Relaxed structures from a DFT study of interstitial Cl in amorphous InGaZnO4

They can include metastable forms and reference structures, such as a clean host or a free molecule. Learned potentials proposed many of the starting structures, and made any amorphous part.

A periodic cell (ClGa24In24O96Zn24, charge -1), relaxed in r2SCAN:
169
Lattice="12.9211 0 0 0 12.9211 0 0 0 12.9211" pbc="T T T"
Zn 11.969 5.222 0.07
O 3.648 12.285 0.074
Ga 8.887 6.823 0.186
O 8.38 3.741 0.328
O 9.097 11.484 0.26
O 2.753 6.72 0.446
O 5.72 7.663 0.456
Ga 9.989 0.095 0.64
In 3.751 4.733 0.553
Ga 3.997 8.172 0.784
O 1.288 11.129 0.892
O 11.427 9.716 1.061
O 6.423 1.632 1.155
O 5.823 4.95 1.211
O 3.503 2.48 1.363
In 7.491 9.806 1.383
O 9.623 1.67 1.496
O 0.526 2.552 1.508
In 12.107 7.823 1.496
Ga 12.524 11.076 1.532
O 12.896 5.877 1.595
O 11.507 12.649 1.616
Ga 7.941 2.508 1.658
O 3.998 9.765 1.711
O 8.152 6.482 1.861
In 2.997 11.524 2.038
In 11.464 2.727 2.069
Ga 6.218 6.73 2.085
Zn 1.712 6.53 2.324
Zn 4.923 1.465 2.418
Ga 2.015 3.135 2.355
O 2.8 4.819 2.432
O 4.208 7.191 2.576
O 0.941 8.446 2.603
Cl 6.407 11.776 2.644
O 6.437 8.648 2.853
O 10.792 4.435 2.953
O 3.564 0.222 3.133
Zn 9.39 5.697 3.094
O 8.82 9.892 3.085
O 10.806 7.299 3.238
O 8.105 2.953 3.397
O 12.597 10.981 3.394
Zn 12.225 5.495 3.705
In 4.219 9.029 3.674
O 4.978 2.804 3.8
In 11.321 12.605 3.859
O 11.569 1.791 3.971
Zn 3.904 5.876 3.968
O 6.158 5.974 3.964
Ga 9.891 8.68 4.007
Ga 0.873 9.696 3.96
O 2.557 10.557 3.991
O 9.197 0.215 4.053
O 1.873 2.754 4.138
O 1.054 6.083 4.225
Ga 7.273 9.56 4.307
Zn 9.592 2.146 4.395
In 6.614 3.936 4.359
Ga 3.54 2.975 4.924
O 8.617 5.318 4.961
O 8.337 8.181 5.02
In 2.898 12.69 5.038
Ga 7.818 12.699 5.128
O 0.882 0.216 5.16
Ga 7.388 6.682 5.218
O 3.353 7.649 5.201
O 5.522 9.531 5.225
In 0.193 2.441 5.381
O 10.717 9.574 5.377
O 6.083 0.178 5.506
O 12.021 4.367 5.531
O 3.849 4.704 5.485
Ga 1.554 7.253 5.487
O 0.583 8.821 5.616
O 7.757 10.864 5.63
O 11.225 12.395 5.914
O 3.567 1.569 6.117
O 9.557 2.741 6.221
O 6.408 3.47 6.346
In 10.095 4.751 6.439
In 9.744 11.096 6.493
Zn 4.665 8.023 6.633
In 5.612 11.197 6.612
O 3.538 11.605 6.68
Ga 12.859 12.639 6.68
O 6.445 6.888 6.806
In 11.801 8.638 6.941
O 8.575 12.891 6.931
In 5.711 1.615 7.015
O 1.571 3.584 7.029
O 10.62 6.876 7.013
Zn 0.064 4.931 7.12
O 1.258 6.475 7.192
O 12.897 1.469 7.273
In 3.021 5.102 7.322
Zn 6.66 5.006 7.445
Ga 9.04 1.643 7.549
O 0.406 11.161 7.625
Zn 2.381 1.972 7.789
Zn 2.253 10.83 7.819
O 8.626 5.193 8.046
O 3.888 6.853 8.043
O 5.406 9.546 7.96
O 10.695 10.175 8.088
O 11.554 4.287 8.304
O 5.79 12.582 8.251
Ga 9.382 6.875 8.404
Zn 6.646 8.112 8.419
O 7.504 2.005 8.577
O 4.403 2.064 8.567
Zn 12.015 2.374 8.702
Zn 1.693 7.696 8.755
O 10.265 1.526 8.893
O 8.441 8.388 8.854
O 2.71 9.32 8.875
O 12.731 8.434 8.976
O 2.164 0.519 9.073
O 6.015 4.896 9.224
Zn 7.336 0.131 9.312
O 3.136 4.384 9.325
Zn 9.401 9.906 9.532
In 12.394 10.55 9.482
In 4.192 0.156 9.559
Zn 7.855 3.804 9.631
Ga 4.387 9.536 9.561
O 10.32 6.548 9.938
O 8.904 11.856 9.948
Ga 10.983 4.828 9.968
In 4.411 6.259 9.99
O 11.941 12.605 10.001
Ga 10.239 0.268 10.199
In 4.867 3.343 10.151
O 5.501 8.113 10.197
Ga 0.771 0.348 10.314
O 0.273 2.511 10.257
O 2.186 6.611 10.406
In 1.414 4.398 10.489
O 4.182 11.144 10.484
O 1.144 11.322 10.458
O 9.615 3.782 10.581
O 10.854 9.633 10.842
In 11.75 7.661 10.89
O 12.482 5.339 10.996
O 4.388 1.552 11.242
O 6.565 12.864 11.167
O 6.743 3.212 11.274
O 4.778 4.994 11.648
Zn 7.905 11.567 11.685
Zn 6.71 8.159 11.81
O 9.883 1.039 11.869
O 7.65 6.22 11.864
Ga 1.911 7.557 11.955
In 2.329 10.855 11.989
O 1.067 0.719 12.102
O 3.163 8.949 12.056
Zn 6.25 1.542 12.179
Ga 9.696 2.931 12.203
Zn 5.243 11.58 12.154
O 2.135 3.62 12.268
O 0.239 8.107 12.303
Zn 0.239 2.499 12.397
O 6.588 10.267 12.389
Ga 6.738 4.729 12.484
In 2.894 1.438 12.645
Zn 10.119 9.845 12.632
O 8.57 8.651 12.843
O 11.39 3.343 12.88
O 10.72 6.792 12.873

A periodic cell (ClGa24In24O96Zn24, charge -1), relaxed in HSE06:
169
Lattice="12.9211 0 0 0 12.9211 0 0 0 12.9211" pbc="T T T"
Zn 11.964 5.242 0.06
O 3.64 12.271 0.069
Ga 8.878 6.833 0.19
O 9.123 11.5 0.245
O 8.37 3.716 0.32
In 3.739 4.748 0.541
O 2.755 6.728 0.452
O 5.702 7.666 0.462
Ga 10.007 0.105 0.634
Ga 3.988 8.18 0.804
O 1.29 11.144 0.907
O 11.453 9.713 1.04
O 6.432 1.62 1.161
O 5.799 4.96 1.19
O 3.486 2.458 1.362
In 7.481 9.789 1.388
O 9.635 1.67 1.503
O 0.515 2.565 1.518
In 12.093 7.824 1.5
Ga 12.528 11.071 1.545
O 12.878 5.891 1.597
O 11.509 12.64 1.618
Ga 7.949 2.495 1.66
O 3.999 9.765 1.736
O 8.142 6.463 1.853
In 2.997 11.514 2.044
In 11.463 2.744 2.073
Ga 6.213 6.731 2.084
Zn 1.695 6.53 2.322
Zn 4.919 1.476 2.421
Ga 2.015 3.131 2.352
O 2.794 4.814 2.414
O 4.202 7.201 2.594
O 0.91 8.451 2.609
Cl 6.442 11.756 2.661
O 6.442 8.635 2.846
O 10.792 4.435 2.956
O 3.589 0.191 3.138
Zn 9.384 5.692 3.099
O 8.817 9.881 3.079
O 10.792 7.302 3.231
O 8.099 2.961 3.394
O 12.584 10.987 3.401
Zn 12.218 5.513 3.709
In 4.208 9.032 3.689
O 4.967 2.819 3.801
In 11.306 12.618 3.836
O 11.576 1.791 3.963
Zn 3.899 5.866 3.965
O 6.163 5.951 3.961
Ga 9.874 8.671 4.01
Ga 0.858 9.698 3.963
O 2.542 10.546 3.985
O 9.201 0.226 4.062
O 1.873 2.758 4.137
O 1.055 6.098 4.228
Ga 7.269 9.57 4.295
Zn 9.595 2.156 4.4
In 6.61 3.922 4.364
Ga 3.534 2.982 4.93
O 8.623 5.325 4.975
O 8.316 8.177 5.002
In 2.908 12.706 5.033
Ga 7.84 12.69 5.146
O 0.912 0.234 5.174
Ga 7.382 6.676 5.21
O 3.35 7.666 5.212
O 5.526 9.561 5.201
In 0.193 2.442 5.372
O 10.704 9.537 5.389
O 6.115 0.181 5.535
O 12.011 4.363 5.532
O 3.825 4.709 5.494
Ga 1.555 7.26 5.492
O 0.575 8.82 5.624
O 7.778 10.86 5.632
O 11.249 12.347 5.873
O 3.586 1.575 6.116
O 9.544 2.745 6.231
O 6.395 3.473 6.344
In 10.092 4.746 6.447
In 9.765 11.083 6.478
Zn 4.664 8.007 6.641
In 5.614 11.203 6.602
O 3.549 11.597 6.641
Ga 12.858 12.648 6.662
O 6.45 6.89 6.801
In 11.795 8.626 6.944
O 8.619 12.877 6.931
In 5.722 1.619 7.024
O 1.573 3.574 7.028
O 10.631 6.869 7.025
Zn 0.063 4.921 7.112
O 12.838 1.477 7.237
O 1.262 6.47 7.19
In 3.005 5.098 7.328
Zn 6.665 5.009 7.45
Ga 9.054 1.631 7.553
O 0.42 11.195 7.633
Zn 2.254 10.792 7.746
Zn 2.418 1.985 7.8
O 5.415 9.545 7.94
O 8.632 5.197 8.049
O 3.896 6.822 8.043
O 10.709 10.18 8.077
O 11.555 4.289 8.309
O 5.777 12.573 8.253
Ga 9.393 6.869 8.411
Zn 6.663 8.125 8.411
O 7.51 1.988 8.567
O 4.423 2.059 8.575
Zn 12.016 2.374 8.701
Zn 1.687 7.691 8.765
O 2.725 9.309 8.829
O 10.26 1.53 8.909
O 8.457 8.384 8.855
O 12.731 8.45 8.972
O 2.173 0.539 9.091
O 6.005 4.884 9.223
Zn 7.326 0.118 9.314
O 3.115 4.367 9.323
Ga 4.389 9.542 9.532
Zn 9.42 9.914 9.522
In 12.405 10.561 9.469
In 4.191 0.159 9.563
Zn 7.853 3.789 9.639
O 10.346 6.551 9.935
Ga 10.994 4.83 9.97
In 4.414 6.256 9.982
O 8.905 11.862 9.959
O 11.945 12.607 9.997
Ga 10.245 0.266 10.205
In 4.855 3.35 10.154
O 5.487 8.118 10.185
Ga 0.775 0.349 10.318
O 0.276 2.511 10.259
O 2.204 6.618 10.411
In 1.418 4.384 10.501
O 4.18 11.14 10.462
O 1.13 11.322 10.485
O 9.62 3.795 10.588
O 10.865 9.638 10.837
In 11.748 7.679 10.885
O 12.495 5.325 10.992
O 4.379 1.555 11.238
O 6.557 12.867 11.175
O 6.723 3.222 11.276
O 4.755 4.997 11.634
Zn 7.901 11.586 11.705
Zn 6.689 8.163 11.818
O 9.903 1.049 11.871
O 7.639 6.226 11.876
Ga 1.917 7.557 11.958
In 2.313 10.862 12.005
O 1.079 0.729 12.1
O 3.136 8.966 12.09
Zn 5.234 11.564 12.134
Zn 6.243 1.55 12.181
Ga 9.707 2.939 12.204
O 2.137 3.622 12.275
O 0.234 8.07 12.292
Zn 0.24 2.499 12.407
O 6.594 10.27 12.403
Ga 6.733 4.731 12.486
In 2.9 1.43 12.643
Zn 10.122 9.849 12.635
O 11.389 3.354 12.89
O 10.707 6.802 12.871
O 8.568 8.658 12.858
